Relaxed structures from a DFT study of a free-standing (011) film of 7 cation layers cut from monoclinic (P21/c) HfO2; bare

They can include metastable forms, forms that only their symmetry keeps from distorting, and reference structures, such as a clean host or a free molecule. Many lattices were held, and may come from another functional. Learned potentials proposed many of the starting structures, and made any amorphous part.

A film (14 Hf and 28 O atoms), relaxed in r2SCAN+rVV10:
42
Lattice="5.0868 0 0 0.8486 7.3276 0 0 0 26.3" pbc="T T F"
O 4.123 1.166 6.99
O 0.637 4.817 7.804
Hf 4.923 2.837 7.889
Hf 5.555 6.931 8.071
O 1.082 0.989 8.297
O 3.172 3.534 8.321
O 3.453 0.002 9.557
O 0.541 2.899 9.815
Hf 2.147 4.324 9.822
O 1.536 6.331 9.898
Hf 1.74 0.977 10.212
O 3.865 4.879 10.781
O 2.838 2.546 10.851
Hf 5.043 6.43 11.395
O 0.145 1.053 11.655
Hf 4.601 3.11 11.724
O 1.075 4.598 11.825
O 2.45 0.003 11.978
O 3.459 3.738 13.297
O 5.662 6.493 13.441
Hf 1.289 0.648 13.554
O 0.656 2.69 13.567
Hf 1.714 4.626 13.865
O 3.047 1.217 14.411
O 2.856 6.197 14.494
Hf 4.173 2.781 15.037
O 5.225 4.731 15.346
Hf 4.635 6.782 15.358
O 0.241 0.945 15.49
O 2.407 3.657 15.662
O 2.634 0.074 16.933
O 4.792 2.831 17.077
Hf 1.257 4.37 17.231
O 5.774 6.379 17.225
Hf 0.908 0.894 17.701
O 2.994 4.905 18.045
O 1.919 2.617 18.29
Hf 4.18 6.518 18.684
Hf 3.82 3.099 18.76
O 4.313 1.111 19.013
O 5.144 4.615 19.167
O 2.523 7.301 19.31

A film (14 Hf and 28 O atoms), relaxed in r2SCAN+rVV10:
42
Lattice="5.0868 0 0 0.8486 7.3276 0 0 0 26.3" pbc="T T F"
O 4.133 1.135 6.988
O 0.634 4.786 7.786
Hf 4.932 2.807 7.887
Hf 5.564 6.897 8.065
O 1.091 0.956 8.296
O 3.179 3.498 8.324
O 4.313 7.293 9.555
O 0.554 2.868 9.814
Hf 2.163 4.288 9.828
O 1.547 6.293 9.894
Hf 1.753 0.942 10.209
O 3.88 4.843 10.783
O 2.851 2.509 10.854
Hf 5.057 6.396 11.394
O 0.159 1.017 11.653
Hf 4.616 3.073 11.725
O 1.089 4.563 11.827
O 3.312 7.294 11.976
O 3.474 3.703 13.299
O 5.678 6.457 13.441
Hf 1.304 0.612 13.553
O 0.671 2.654 13.567
Hf 1.729 4.59 13.867
O 3.063 1.181 14.41
O 2.871 6.162 14.495
Hf 4.188 2.745 15.038
O 5.24 4.695 15.347
Hf 4.649 6.746 15.359
O 0.255 0.909 15.491
O 2.422 3.621 15.663
O 2.648 0.039 16.935
O 4.806 2.795 17.079
Hf 1.272 4.334 17.232
O 5.788 6.343 17.228
Hf 0.922 0.858 17.704
O 3.009 4.869 18.046
O 1.933 2.581 18.291
Hf 4.194 6.483 18.687
Hf 3.835 3.063 18.762
O 4.328 1.076 19.017
O 5.158 4.579 19.171
O 2.537 7.265 19.312
